Relaxed structures from a DFT study of benzene adsorbed on bare Co(0001)

They can include metastable forms and reference structures, such as a clean host or a free molecule. Learned potentials proposed many of the starting structures, and made any amorphous part.

A slab (C6Co64H6, net moment 114.9 μB), relaxed in r2SCAN+rVV10 with the first 32 atoms held:
76
Lattice="9.8533 0 0 -4.9267 8.5332 0 0 0 27" pbc="T T F"
Co 0 1.422 5
Co 2.463 1.422 5
Co 4.927 1.422 5
Co 7.39 1.422 5
Co -1.232 3.555 5
Co 1.232 3.555 5
Co 3.695 3.555 5
Co 6.158 3.555 5
Co -2.463 5.689 5
Co 0 5.689 5
Co 2.463 5.689 5
Co 4.927 5.689 5
Co -3.695 7.822 5
Co -1.232 7.822 5
Co 1.232 7.822 5
Co 3.695 7.822 5
Co 1.232 0.711 7.001
Co 3.695 0.711 7.001
Co 6.158 0.711 7.001
Co 8.622 0.711 7.001
Co 0 2.844 7.001
Co 2.463 2.844 7.001
Co 4.927 2.844 7.001
Co 7.39 2.844 7.001
Co -1.232 4.978 7.001
Co 1.232 4.978 7.001
Co 3.695 4.978 7.001
Co 6.158 4.978 7.001
Co -2.463 7.111 7.001
Co 0 7.111 7.001
Co 2.463 7.111 7.001
Co 4.927 7.111 7.001
Co 2.423 1.445 9.042
Co 4.882 1.446 9.042
Co -1.274 7.849 9.042
Co -0.049 1.446 9.057
Co 7.355 1.445 9.056
Co -1.275 3.58 9.05
Co 1.186 3.585 9.057
Co 3.654 3.6 9.069
Co 6.118 3.588 9.059
Co -2.511 5.707 9.059
Co -0.037 5.707 9.056
Co 2.437 5.72 9.109
Co 4.869 5.722 9.113
Co -3.755 7.835 9.069
Co 1.209 7.835 9.066
Co 3.655 7.829 9.109
Co 1.214 0.748 10.958
Co 3.658 0.733 10.983
Co 6.104 0.749 10.954
Co 8.584 0.759 11.019
Co 2.423 2.841 10.958
Co 4.895 2.842 10.958
Co -0.039 2.867 10.974
Co 7.357 2.867 10.971
Co -1.268 4.995 10.971
Co 1.171 4.986 11.019
Co 6.145 4.985 11.022
Co -2.478 7.139 10.958
Co -0.06 7.139 10.954
Co 3.657 4.942 11.109
Co 2.378 7.16 11.105
Co 4.938 7.162 11.109
C 2.422 5.708 13.022
C 4.892 5.707 13.028
C 3.659 7.847 13.022
C 3.657 4.979 13.12
C 2.409 7.143 13.113
C 4.907 7.141 13.12
H 8.585 0.376 13.28
H 1.501 5.179 13.28
H 5.811 5.175 13.286
H 3.656 3.966 13.506
H -4.069 7.646 13.506
H 1.533 7.649 13.5

A slab (C6Co64H6, net moment 114.9 μB), relaxed in r2SCAN+rVV10 with the first 32 atoms held:
76
Lattice="9.8533 0 0 -4.9267 8.5332 0 0 0 27" pbc="T T F"
Co 0 1.422 5
Co 2.463 1.422 5
Co 4.927 1.422 5
Co 7.39 1.422 5
Co -1.232 3.555 5
Co 1.232 3.555 5
Co 3.695 3.555 5
Co 6.158 3.555 5
Co -2.463 5.689 5
Co 0 5.689 5
Co 2.463 5.689 5
Co 4.927 5.689 5
Co -3.695 7.822 5
Co -1.232 7.822 5
Co 1.232 7.822 5
Co 3.695 7.822 5
Co 1.232 0.711 7.001
Co 3.695 0.711 7.001
Co 6.158 0.711 7.001
Co 8.622 0.711 7.001
Co 0 2.844 7.001
Co 2.463 2.844 7.001
Co 4.927 2.844 7.001
Co 7.39 2.844 7.001
Co -1.232 4.978 7.001
Co 1.232 4.978 7.001
Co 3.695 4.978 7.001
Co 6.158 4.978 7.001
Co -2.463 7.111 7.001
Co 0 7.111 7.001
Co 2.463 7.111 7.001
Co 4.927 7.111 7.001
Co 4.888 1.448 9.042
Co 3.657 3.577 9.042
Co 6.116 3.578 9.042
Co -0.037 1.428 9.109
Co 2.406 1.434 9.069
Co 7.37 1.434 9.067
Co -1.264 3.577 9.056
Co 1.185 3.578 9.057
Co -2.501 5.72 9.059
Co -0.042 5.713 9.051
Co 2.42 5.717 9.056
Co 4.887 5.732 9.069
Co -1.277 7.839 9.059
Co 1.197 7.839 9.056
Co -3.751 7.853 9.113
Co 3.67 7.853 9.109
Co 3.686 0.739 10.956
Co 6.104 0.737 10.956
Co -0.037 2.891 11.019
Co 2.447 2.879 10.959
Co 4.893 2.864 10.983
Co 7.338 2.881 10.954
Co -1.262 4.999 10.971
Co 1.194 4.998 10.974
Co 3.657 4.971 10.957
Co 6.129 4.975 10.958
Co -2.472 7.12 11.022
Co -0.032 7.127 10.971
Co 2.408 7.115 11.019
Co 1.247 0.76 11.108
Co 8.541 0.758 11.106
Co 4.89 7.073 11.108
C -0.05 1.44 13.025
C 3.683 7.81 13.025
C -3.701 7.859 13.024
C 8.568 0.711 13.116
C 1.212 0.759 13.119
C 4.931 7.105 13.118
H -0.071 2.502 13.285
H -2.771 7.345 13.279
H 2.773 7.263 13.285
H 7.682 1.199 13.504
H 2.08 1.282 13.504
H 4.954 6.093 13.504

A slab (C6Co64H6, net moment 102.7 μB), relaxed in rev-vdW-DF2 with the first 32 atoms held:
76
Lattice="9.8918 0 0 -4.9459 8.5665 0 0 0 27.1053" pbc="T T F"
Co 0 1.428 5.019
Co 2.473 1.428 5.019
Co 4.946 1.428 5.019
Co 7.419 1.428 5.019
Co -1.237 3.569 5.019
Co 1.237 3.569 5.019
Co 3.709 3.569 5.019
Co 6.182 3.569 5.019
Co -2.473 5.711 5.019
Co 0 5.711 5.019
Co 2.473 5.711 5.019
Co 4.946 5.711 5.019
Co -3.709 7.853 5.019
Co -1.237 7.853 5.019
Co 1.237 7.853 5.019
Co 3.709 7.853 5.019
Co 1.237 0.714 7.028
Co 3.709 0.714 7.028
Co 6.182 0.714 7.028
Co 8.656 0.714 7.028
Co 0 2.855 7.028
Co 2.473 2.855 7.028
Co 4.946 2.855 7.028
Co 7.419 2.855 7.028
Co -1.237 4.997 7.028
Co 1.237 4.997 7.028
Co 3.709 4.997 7.028
Co 6.182 4.997 7.028
Co -2.473 7.139 7.028
Co 0 7.139 7.028
Co 2.473 7.139 7.028
Co 4.946 7.139 7.028
Co 2.48 1.424 9.05
Co -0.001 1.424 9.065
Co 4.95 1.423 9.052
Co 7.43 1.424 9.067
Co -1.23 3.566 9.062
Co 1.239 3.572 9.065
Co 3.716 3.584 9.066
Co 6.192 3.57 9.066
Co -2.469 5.703 9.066
Co 0.009 5.703 9.067
Co 2.491 5.714 9.091
Co 4.941 5.714 9.095
Co -3.719 7.84 9.066
Co 1.257 7.841 9.068
Co 3.716 7.836 9.091
Co -1.231 7.851 9.052
Co 1.263 0.729 10.98
Co 3.714 0.711 11.004
Co 6.165 0.728 10.984
Co 8.659 0.731 11.032
Co 2.473 2.825 10.98
Co 4.955 2.823 10.982
Co 0.003 2.854 11.003
Co 7.428 2.854 11.004
Co -1.231 4.989 11.004
Co 1.224 4.985 11.032
Co 6.205 4.984 11.033
Co -2.441 7.147 10.983
Co -0.022 7.147 10.984
Co 3.712 4.939 11.089
Co 2.433 7.162 11.082
Co 4.997 7.166 11.089
C 2.492 5.698 13.03
C 4.969 5.694 13.017
C 3.737 7.842 13.03
C 3.729 4.965 13.105
C 2.483 7.137 13.1
C 4.987 7.132 13.105
H 8.684 0.343 13.299
H 1.566 5.167 13.299
H 5.895 5.156 13.277
H 3.729 3.942 13.487
H -4.016 7.639 13.487
H 1.598 7.65 13.483

A slab (C6Co64H6, net moment 105.9 μB), relaxed in vdW-DF2 with the first 32 atoms held:
76
Lattice="10.2031 0 0 -5.1016 8.8362 0 0 0 27.9585" pbc="T T F"
Co 0 1.472 5.178
Co 2.55 1.472 5.178
Co 5.102 1.472 5.178
Co 7.652 1.472 5.178
Co -1.276 3.681 5.178
Co 1.276 3.681 5.178
Co 3.826 3.681 5.178
Co 6.377 3.681 5.178
Co -2.55 5.891 5.178
Co 0 5.891 5.178
Co 2.55 5.891 5.178
Co 5.102 5.891 5.178
Co -3.826 8.1 5.178
Co -1.276 8.1 5.178
Co 1.276 8.1 5.178
Co 3.826 8.1 5.178
Co 1.276 0.736 7.249
Co 3.826 0.736 7.249
Co 6.377 0.736 7.249
Co 8.928 0.736 7.249
Co 0 2.945 7.249
Co 2.55 2.945 7.249
Co 5.102 2.945 7.249
Co 7.652 2.945 7.249
Co -1.276 5.155 7.249
Co 1.276 5.155 7.249
Co 3.826 5.155 7.249
Co 6.377 5.155 7.249
Co -2.55 7.363 7.249
Co 0 7.363 7.249
Co 2.55 7.363 7.249
Co 5.102 7.363 7.249
Co 0.014 1.465 9.358
Co 2.565 1.464 9.359
Co 5.115 1.464 9.359
Co 7.666 1.465 9.358
Co -1.262 3.674 9.36
Co 1.288 3.673 9.357
Co 3.84 3.675 9.359
Co 6.391 3.673 9.358
Co -2.536 5.883 9.358
Co 0.013 5.883 9.358
Co 2.565 5.883 9.362
Co 5.114 5.884 9.361
Co -3.813 8.091 9.358
Co -1.261 8.093 9.359
Co 1.29 8.091 9.36
Co 3.84 8.091 9.362
Co 1.289 0.734 11.358
Co 3.837 0.73 11.364
Co 6.385 0.734 11.359
Co 8.938 0.737 11.356
Co 0.01 2.939 11.363
Co 2.56 2.934 11.357
Co 5.114 2.934 11.358
Co 7.664 2.939 11.363
Co -1.264 5.148 11.363
Co 1.281 5.144 11.356
Co 3.837 5.139 11.361
Co 6.394 5.146 11.356
Co -2.534 7.359 11.357
Co 0.007 7.358 11.36
Co 2.555 7.361 11.362
Co 5.12 7.362 11.36
H 4.555 4.189 14.848
H 6.316 5.942 14.841
C 5.271 6.225 14.848
C 4.912 7.579 14.849
H -4.523 8.344 14.846
H 8.383 0.157 14.851
H 2.156 4.838 14.856
C 4.277 5.236 14.851
C 2.925 5.603 14.856
C 2.565 6.958 14.857
H 1.519 7.241 14.858
C 3.559 7.946 14.854

The free adsorbate (C6H6), relaxed in rev-vdW-DF2:
12
C6H6
C 0.09 1.391 -0.072
C 1.251 0.617 -0.036
C 1.161 -0.774 0.037
C -0.09 -1.391 0.073
C -1.251 -0.617 0.037
C -1.161 0.774 -0.036
H 0.161 2.478 -0.131
H 2.23 1.099 -0.065
H 2.068 -1.379 0.066
H -0.161 -2.478 0.129
H -2.229 -1.099 0.063
H -2.068 1.379 -0.066

The free adsorbate (C6H6), relaxed in vdW-DF2:
12
C6H6
C 0.091 1.395 -0.072
C 1.255 0.619 -0.036
C 1.164 -0.776 0.037
C -0.091 -1.395 0.073
C -1.255 -0.619 0.037
C -1.165 0.776 -0.037
H 0.161 2.474 -0.13
H 2.226 1.098 -0.065
H 2.065 -1.377 0.066
H -0.161 -2.474 0.128
H -2.226 -1.098 0.063
H -2.065 1.377 -0.066
